Relaxed surfaces of CoMn2AuO6 (C2/m)

Miller indices refer to the conventional cell with roughly a = 4.9 Å, b = 8.6 Å, c = 6.2 Å, beta = 105.3°. A slab's termination, or an adsorbate's site, needn't be the most stable one. Unless it was free, the lattice is the bulk crystal's, which may come from another functional.

A (001) slab (8 Au, 8 Co, 16 Mn and 48 O atoms), relaxed in r2SCAN+U:
80
Lattice="-4.9338 8.5706 0 -4.9771 -8.5706 0 0 0 26.2464" pbc="T T F"
Au -4.078 -1.393 7.176
Au -4.093 7.112 7.175
O -4.158 -7.09 9.171
O -6.651 -5.636 9.17
O -4.165 -4.218 9.161
O -6.653 -2.788 9.171
O -1.697 -2.787 9.17
O -4.165 -1.368 9.161
O -6.646 0.048 9.178
O -1.692 0.048 9.181
O -4.136 1.481 9.173
O -6.63 2.934 9.17
O -4.144 4.353 9.162
O -4.146 7.2 9.16
Co -5.826 -7.062 10.122
Mn -3.352 -5.666 10.098
Mn -5.787 -4.236 10.11
Co -3.347 -2.803 10.133
Mn -8.239 0.111 10.148
Co -5.805 1.508 10.123
Mn -3.331 2.905 10.102
Mn -5.767 4.335 10.11
Co -3.325 5.767 10.136
Mn -5.88 -1.403 10.152
Mn -0.924 -1.404 10.153
Mn -3.282 0.111 10.152
O -4.999 -8.515 11.115
O -4.987 -5.642 11.069
O -7.479 -4.216 11.121
O -2.522 -4.216 11.119
O -5.003 -2.794 11.075
O -7.47 -1.362 11.094
O -2.514 -1.364 11.095
O -4.98 0.055 11.116
O -7.458 1.497 11.085
O -2.502 1.497 11.088
O -4.967 2.928 11.069
O -4.983 5.776 11.078
Au -2.551 -4.186 13.126
Au -5.019 0.096 13.124
Au -0.059 0.099 13.124
Au -2.528 4.385 13.128
O -2.579 -4.157 15.133
O -5.056 0.142 15.132
O -0.099 0.143 15.132
O -2.558 4.414 15.135
O -5.057 -5.576 15.176
O -5.069 -2.73 15.183
O -7.532 -1.3 15.164
O -2.577 -1.299 15.162
O -7.519 1.564 15.157
O -2.563 1.565 15.157
O -5.033 2.995 15.176
O -5.046 5.841 15.183
Mn -4.177 -6.968 16.095
Mn -4.27 -4.135 16.141
Co -4.231 -1.31 16.126
Mn -6.752 0.088 16.1
Mn -1.797 0.089 16.098
Mn -4.156 1.604 16.095
Co -6.689 3.003 16.12
Co -1.734 3.003 16.122
Mn -4.248 4.436 16.143
Co -4.21 7.262 16.127
Mn -6.706 -2.706 16.154
Mn -1.75 -2.705 16.151
O -3.407 -5.585 17.081
O -5.894 -4.151 17.093
O -3.405 -2.734 17.081
O -5.898 -1.281 17.078
O -0.944 -1.28 17.078
O -8.343 0.151 17.069
O -3.388 0.151 17.068
O -5.865 1.565 17.09
O -0.912 1.564 17.09
O -3.386 2.985 17.082
O -5.871 4.419 17.092
O -3.384 5.837 17.082
Au -0.934 1.549 19.077
Au -5.855 1.581 19.077

A (001) slab (8 Au, 8 Co, 16 Mn and 48 O atoms), relaxed in r2SCAN+U:
80
Lattice="-4.9338 8.5706 0 -4.9771 -8.5706 0 0 0 26.2464" pbc="T T F"
Au -4.036 -1.62 5.943
Au -4.028 6.929 5.945
O -4.168 -7.08 7.922
O -6.661 -5.628 7.92
O -4.174 -4.204 7.915
O -6.667 -2.778 7.925
O -1.711 -2.778 7.925
O -4.174 -1.369 7.914
O -6.655 0.056 7.931
O -1.7 0.055 7.932
O -4.146 1.49 7.923
O -6.639 2.943 7.92
O -4.153 4.367 7.915
O -4.153 7.201 7.914
Mn -3.362 -5.658 8.85
Co -5.835 -7.054 8.873
Mn -5.799 -4.227 8.862
Co -3.359 -2.793 8.897
Mn -5.89 -1.396 8.906
Mn -0.934 -1.396 8.907
Mn -8.247 0.119 8.896
Mn -3.292 0.119 8.897
Co -5.814 1.517 8.873
Mn -3.341 2.913 8.85
Mn -5.777 4.343 8.862
Co -3.337 5.778 8.898
O -4.998 -5.634 9.819
O -5.017 -2.788 9.834
O -7.468 1.505 9.836
O -2.513 1.506 9.836
O -4.977 2.937 9.819
O -4.996 5.782 9.834
O -5.008 -8.508 9.864
O -2.531 -4.211 9.87
O -7.478 -1.351 9.851
O -2.523 -1.351 9.852
O -4.987 0.063 9.864
O -2.509 4.36 9.87
Au -2.549 -4.187 11.872
Au -5.017 0.098 11.873
Au -0.06 0.098 11.872
Au -2.527 4.383 11.873
O -5.037 -5.587 13.911
O -2.568 -4.164 13.875
O -5.056 -2.741 13.926
O -7.519 -1.309 13.909
O -2.564 -1.31 13.909
O -5.046 0.133 13.881
O -0.09 0.133 13.881
O -7.509 1.547 13.894
O -2.554 1.547 13.893
O -5.015 2.984 13.911
O -2.546 4.407 13.875
O -5.034 5.83 13.926
Mn -4.164 -6.979 14.838
Co -6.695 -5.582 14.848
Mn -6.741 0.077 14.849
Mn -1.785 0.077 14.848
Mn -4.143 1.592 14.838
Co -6.673 2.989 14.848
Mn -4.255 -4.148 14.883
Mn -6.691 -2.717 14.895
Mn -1.736 -2.717 14.895
Co -4.219 -1.321 14.872
Mn -4.233 4.423 14.883
Co -4.197 7.25 14.872
O -3.387 -5.597 15.82
O -5.879 -4.171 15.83
O -3.393 -2.747 15.825
O -5.886 -1.295 15.823
O -0.931 -1.295 15.822
O -8.333 0.14 15.814
O -3.377 0.141 15.814
O -5.857 1.566 15.831
O -0.902 1.565 15.831
O -3.366 2.974 15.82
O -5.858 4.4 15.83
O -3.371 5.824 15.825
Au -6.011 -6.745 17.801
Au -5.98 1.835 17.801

A (001) slab with H2O added as an adsorbate (8 Au, 8 Co, 2 H, 16 Mn and 49 O atoms), relaxed in r2SCAN+U with the first 26 atoms held:
83
Lattice="-4.9338 8.5706 0 -4.9771 -8.5706 0 0 0 26.2464" pbc="T T F"
Au -4.036 -1.62 5.943
Au -4.028 6.929 5.945
O -4.168 -7.08 7.922
O -6.661 -5.628 7.92
O -4.174 -4.204 7.915
O -6.667 -2.778 7.925
O -1.711 -2.778 7.925
O -4.174 -1.369 7.914
O -6.655 0.056 7.931
O -1.7 0.055 7.932
O -4.146 1.49 7.923
O -6.639 2.943 7.92
O -4.153 4.367 7.915
O -4.153 7.201 7.914
Mn -3.362 -5.658 8.85
Co -5.835 -7.054 8.873
Mn -5.799 -4.227 8.862
Co -3.359 -2.793 8.897
Mn -5.89 -1.396 8.906
Mn -0.934 -1.396 8.907
Mn -8.247 0.119 8.896
Mn -3.292 0.119 8.897
Co -5.814 1.517 8.873
Mn -3.341 2.913 8.85
Mn -5.777 4.343 8.862
Co -3.337 5.778 8.898
O -4.998 -5.634 9.818
O -5.018 -2.788 9.834
O -7.469 1.505 9.836
O -2.513 1.506 9.837
O -4.977 2.936 9.819
O -4.996 5.782 9.834
O -5.009 -8.508 9.865
O -7.486 -4.21 9.873
O -2.532 -4.21 9.868
O -7.479 -1.35 9.851
O -2.523 -1.351 9.852
O -4.986 0.062 9.863
Au -7.501 -4.181 11.879
Au -2.562 -4.172 11.869
Au -5.005 0.09 11.869
Au -0.072 0.095 11.874
O -5.039 -5.574 13.932
O -2.58 -4.14 13.87
O -5.045 -2.729 13.93
O -7.525 -1.314 13.898
O -2.559 -1.283 13.947
O -5.036 0.135 13.877
O -0.091 0.128 13.882
O -7.531 1.548 13.881
O -2.549 1.549 13.911
O -5.012 2.992 13.873
O -2.541 4.412 13.885
O -5.037 5.843 13.922
Mn -6.761 0.089 14.815
Mn -4.155 1.625 14.796
Co -6.687 2.998 14.803
Mn -4.213 -6.979 14.874
Co -6.683 -5.596 14.879
Mn -4.258 -4.137 14.895
Mn -6.689 -2.717 14.896
Mn -1.738 -2.69 14.892
Co -4.221 -1.317 14.881
Mn -1.718 0.126 14.899
Mn -4.232 4.435 14.872
Co -4.19 7.248 14.876
O -5.859 -7.023 15.833
O -3.369 -5.588 15.837
O -5.872 -4.151 15.841
O -3.394 -2.732 15.844
O -5.887 -1.281 15.819
O -0.912 -1.293 15.843
O -8.325 0.137 15.814
O -5.886 1.576 15.8
O -3.394 2.975 15.81
O -5.864 4.401 15.811
O -3.372 5.823 15.825
O -3.403 0.145 15.865
Au -6.465 2.072 17.631
Au -4.249 0.566 17.757
H -3.333 -5.712 19.223
O -7.314 2.835 19.403
H -7.034 3.762 19.435

A (001) slab with H2O added as an adsorbate (8 Au, 8 Co, 2 H, 16 Mn and 49 O atoms), relaxed in r2SCAN+U with the first 26 atoms held:
83
Lattice="-4.9338 8.5706 0 -4.9771 -8.5706 0 0 0 26.2464" pbc="T T F"
Au -4.036 -1.62 5.943
Au -4.028 6.929 5.945
O -4.168 -7.08 7.922
O -6.661 -5.628 7.92
O -4.174 -4.204 7.915
O -6.667 -2.778 7.925
O -1.711 -2.778 7.925
O -4.174 -1.369 7.914
O -6.655 0.056 7.931
O -1.7 0.055 7.932
O -4.146 1.49 7.923
O -6.639 2.943 7.92
O -4.153 4.367 7.915
O -4.153 7.201 7.914
Mn -3.362 -5.658 8.85
Co -5.835 -7.054 8.873
Mn -5.799 -4.227 8.862
Co -3.359 -2.793 8.897
Mn -5.89 -1.396 8.906
Mn -0.934 -1.396 8.907
Mn -8.247 0.119 8.896
Mn -3.292 0.119 8.897
Co -5.814 1.517 8.873
Mn -3.341 2.913 8.85
Mn -5.777 4.343 8.862
Co -3.337 5.778 8.898
O -4.998 -5.634 9.819
O -5.017 -2.788 9.834
O -7.468 1.506 9.836
O -2.513 1.506 9.836
O -4.977 2.937 9.819
O -4.996 5.782 9.834
O -5.006 -8.506 9.868
O -7.485 -4.211 9.868
O -2.532 -4.212 9.872
O -7.478 -1.351 9.851
O -2.523 -1.351 9.852
O -4.989 0.064 9.86
Au -5.008 -8.437 11.882
Au -7.482 -4.182 11.87
Au -2.566 -4.195 11.875
Au -5.032 0.11 11.865
O -5.03 -8.384 13.895
O -2.564 -4.155 13.88
O -7.489 -4.141 13.871
O -5.051 -2.752 13.92
O -7.494 -1.254 13.911
O -2.545 -1.283 13.874
O -5.057 0.154 13.867
O -2.534 1.594 13.87
O -5.042 3.013 13.903
O -5.019 5.882 13.894
O -5.021 -5.574 13.973
O -7.507 1.584 13.983
Mn -6.706 -2.633 14.846
Co -4.206 -1.307 14.833
Mn -1.763 0.124 14.824
Mn -4.17 1.61 14.8
Mn -4.226 4.458 14.846
Mn -4.175 -6.954 14.942
Mn -4.175 -4.13 14.871
Mn -1.703 -2.667 14.874
Co -9.16 -1.274 14.868
Mn -6.717 0.145 14.919
Co -6.653 3.013 14.914
Co -1.723 2.976 14.861
O -3.379 0.139 15.746
O -8.326 -2.711 15.796
O -3.369 -2.713 15.803
O -5.863 -1.289 15.816
O -0.916 -1.262 15.799
O -3.377 3.014 15.767
O -5.823 4.464 15.816
O -3.381 -5.535 15.874
O -5.885 -4.143 15.892
O -8.323 0.148 15.859
O -5.808 1.571 15.904
O -0.942 1.566 15.905
H -5.917 -4.167 16.858
Au -4.847 1.565 17.746
Au -1.909 1.565 17.735
O -3.365 1.629 19.196
H -3.357 0.791 19.675

A (001) slab (8 Au, 8 Co, 16 Mn and 48 O atoms), relaxed in r2SCAN+U with the first 26 atoms held:
80
Lattice="-4.9338 8.5706 0 -4.9771 -8.5706 0 0 0 26.2464" pbc="T T F"
Au -4.036 -1.62 5.943
Au -4.028 6.929 5.945
O -4.168 -7.08 7.922
O -6.661 -5.628 7.92
O -4.174 -4.204 7.915
O -6.667 -2.778 7.925
O -1.711 -2.778 7.925
O -4.174 -1.369 7.914
O -6.655 0.056 7.931
O -1.7 0.055 7.932
O -4.146 1.49 7.923
O -6.639 2.943 7.92
O -4.153 4.367 7.915
O -4.153 7.201 7.914
Mn -3.362 -5.658 8.85
Co -5.835 -7.054 8.873
Mn -5.799 -4.227 8.862
Co -3.359 -2.793 8.897
Mn -5.89 -1.396 8.906
Mn -0.934 -1.396 8.907
Mn -8.247 0.119 8.896
Mn -3.292 0.119 8.897
Co -5.814 1.517 8.873
Mn -3.341 2.913 8.85
Mn -5.777 4.343 8.862
Co -3.337 5.778 8.898
O -4.998 -5.634 9.819
O -5.017 -2.787 9.834
O -7.468 1.505 9.836
O -2.513 1.505 9.836
O -4.976 2.936 9.819
O -4.996 5.783 9.834
O -5.007 -8.507 9.867
O -7.486 -4.21 9.87
O -2.532 -4.211 9.874
O -7.478 -1.351 9.851
O -2.523 -1.351 9.852
O -4.989 0.062 9.856
Au -5.031 -8.453 11.878
Au -7.5 -4.181 11.874
Au -2.559 -4.182 11.883
Au -5.034 0.088 11.855
O -5.061 -8.404 13.889
O -5.046 -5.573 13.933
O -2.581 -4.147 13.889
O -5.065 -2.73 13.93
O -7.517 -1.273 13.941
O -2.574 -1.288 13.894
O -5.067 0.128 13.854
O -7.513 1.57 13.94
O -2.548 1.57 13.86
O -5.043 3.023 13.873
O -2.547 4.42 13.878
O -5.038 5.87 13.911
Mn -4.207 1.593 14.734
Mn -1.786 0.113 14.821
Mn -4.166 -6.954 14.886
Co -6.696 -5.578 14.856
Mn -4.261 -4.134 14.901
Mn -6.695 -2.693 14.901
Mn -1.75 -2.686 14.89
Co -4.229 -1.312 14.865
Mn -6.729 0.122 14.912
Co -6.667 3.004 14.88
Mn -4.255 4.476 14.851
Co -4.199 7.285 14.881
O -3.395 -5.568 15.845
O -5.892 -4.159 15.838
O -3.397 -2.716 15.826
O -5.875 -1.288 15.839
O -0.947 -1.261 15.812
O -8.342 0.159 15.846
O -3.402 0.169 15.775
O -5.796 1.578 15.84
O -3.395 2.983 15.79
O -5.846 4.442 15.822
O -3.387 5.841 15.82
O -0.941 1.583 15.857
Au -4.176 1.883 17.594
Au -1.507 1.743 17.829

A (001) slab with NH3 added as an adsorbate (8 Au, 8 Co, 3 H, 16 Mn, 1 N and 48 O atoms), relaxed in r2SCAN+U with the first 26 atoms held:
84
Lattice="-4.9338 8.5706 0 -4.9771 -8.5706 0 0 0 26.2464" pbc="T T F"
Au -4.036 -1.62 5.943
Au -4.028 6.929 5.945
O -4.168 -7.08 7.922
O -6.661 -5.628 7.92
O -4.174 -4.204 7.915
O -6.667 -2.778 7.925
O -1.711 -2.778 7.925
O -4.174 -1.369 7.914
O -6.655 0.056 7.931
O -1.7 0.055 7.932
O -4.146 1.49 7.923
O -6.639 2.943 7.92
O -4.153 4.367 7.915
O -4.153 7.201 7.914
Mn -3.362 -5.658 8.85
Co -5.835 -7.054 8.873
Mn -5.799 -4.227 8.862
Co -3.359 -2.793 8.897
Mn -5.89 -1.396 8.906
Mn -0.934 -1.396 8.907
Mn -8.247 0.119 8.896
Mn -3.292 0.119 8.897
Co -5.814 1.517 8.873
Mn -3.341 2.913 8.85
Mn -5.777 4.343 8.862
Co -3.337 5.778 8.898
O -4.997 -5.634 9.819
O -5.017 -2.788 9.834
O -7.469 1.506 9.836
O -2.512 1.506 9.836
O -4.977 2.937 9.819
O -4.996 5.782 9.834
O -5.01 -8.507 9.86
O -2.532 -4.21 9.864
O -7.479 -1.351 9.851
O -2.523 -1.352 9.852
O -4.985 0.064 9.868
O -2.509 4.357 9.876
Au -2.563 -4.179 11.857
Au -4.995 0.122 11.881
Au -0.083 0.105 11.865
Au -2.522 4.357 11.887
O -5.084 -5.563 13.922
O -2.566 -4.145 13.852
O -5.064 -2.719 13.906
O -7.513 -1.289 13.858
O -2.556 -1.274 13.93
O -0.117 0.147 13.867
O -5.024 0.164 13.894
O -7.511 1.574 13.876
O -5.003 2.976 13.949
O -2.536 4.395 13.899
O -5.037 5.825 13.907
O -2.56 1.573 13.973
Mn -4.206 -6.967 14.806
Mn -4.195 -4.125 14.819
Mn -6.724 -2.638 14.83
Mn -6.727 0.139 14.832
Co -4.202 7.266 14.832
Mn -1.714 -2.69 14.889
Co -4.216 -1.303 14.87
Mn -1.782 0.107 14.912
Mn -4.17 1.596 14.936
Co -6.665 2.992 14.854
Co -1.738 2.968 14.917
Mn -4.233 4.424 14.894
O -3.404 -5.55 15.765
O -8.334 -2.707 15.796
O -3.393 -2.745 15.804
O -5.903 -1.28 15.794
O -0.904 -1.298 15.823
O -8.348 0.137 15.751
O -5.856 4.425 15.822
O -5.858 -7.019 15.904
O -5.881 -4.135 15.885
O -3.386 0.123 15.856
O -5.895 1.558 15.894
O -3.378 3 15.874
H -5.868 -4.138 16.851
Au -4.896 -7.02 17.764
Au -6.862 1.572 17.752
N -8.342 1.571 19.157
H -8.341 0.751 19.752
H -8.341 2.391 19.752

A (001) slab (8 Au, 8 Co, 16 Mn and 48 O atoms), relaxed in r2SCAN+U with the first 26 atoms held:
80
Lattice="-4.9338 8.5706 0 -4.9771 -8.5706 0 0 0 26.2464" pbc="T T F"
Au -4.036 -1.62 5.943
Au -4.028 6.929 5.945
O -4.168 -7.08 7.922
O -6.661 -5.628 7.92
O -4.174 -4.204 7.915
O -6.667 -2.778 7.925
O -1.711 -2.778 7.925
O -4.174 -1.369 7.914
O -6.655 0.056 7.931
O -1.7 0.055 7.932
O -4.146 1.49 7.923
O -6.639 2.943 7.92
O -4.153 4.367 7.915
O -4.153 7.201 7.914
Mn -3.362 -5.658 8.85
Co -5.835 -7.054 8.873
Mn -5.799 -4.227 8.862
Co -3.359 -2.793 8.897
Mn -5.89 -1.396 8.906
Mn -0.934 -1.396 8.907
Mn -8.247 0.119 8.896
Mn -3.292 0.119 8.897
Co -5.814 1.517 8.873
Mn -3.341 2.913 8.85
Mn -5.777 4.343 8.862
Co -3.337 5.778 8.898
O -4.998 -5.634 9.819
O -5.017 -2.788 9.834
O -7.469 1.505 9.836
O -2.512 1.506 9.836
O -4.977 2.936 9.819
O -4.996 5.783 9.834
O -5.009 -8.508 9.86
O -2.531 -4.209 9.868
O -7.479 -1.351 9.851
O -2.523 -1.351 9.852
O -4.986 0.063 9.866
O -2.509 4.359 9.874
Au -2.55 -4.172 11.87
Au -5.003 0.105 11.877
Au -0.067 0.093 11.863
Au -2.526 4.374 11.881
O -5.043 -5.57 13.91
O -2.567 -4.153 13.871
O -5.049 -2.728 13.918
O -7.517 -1.307 13.904
O -2.561 -1.293 13.927
O -5.028 0.14 13.886
O -0.1 0.127 13.866
O -7.509 1.547 13.851
O -5.001 2.981 13.917
O -2.545 4.404 13.887
O -5.031 5.832 13.925
O -2.559 1.554 13.95
Mn -4.192 -7.002 14.76
Mn -6.71 0.112 14.838
Co -6.652 2.974 14.823
Co -6.692 -5.574 14.883
Mn -4.263 -4.108 14.869
Mn -6.701 -2.693 14.894
Mn -1.726 -2.714 14.895
Co -4.215 -1.309 14.882
Mn -1.795 0.09 14.888
Mn -4.173 1.598 14.906
Mn -4.228 4.42 14.893
Co -4.195 7.249 14.868
O -5.843 -7.004 15.85
O -3.365 -5.621 15.803
O -5.865 -4.149 15.832
O -3.394 -2.746 15.827
O -5.888 -1.282 15.818
O -0.919 -1.3 15.83
O -3.381 0.13 15.847
O -8.34 0.16 15.787
O -5.892 1.558 15.846
O -3.369 2.994 15.846
O -5.861 4.395 15.821
O -3.369 5.84 15.825
Au -7.507 1.954 17.597
Au -5.248 -6.76 17.816
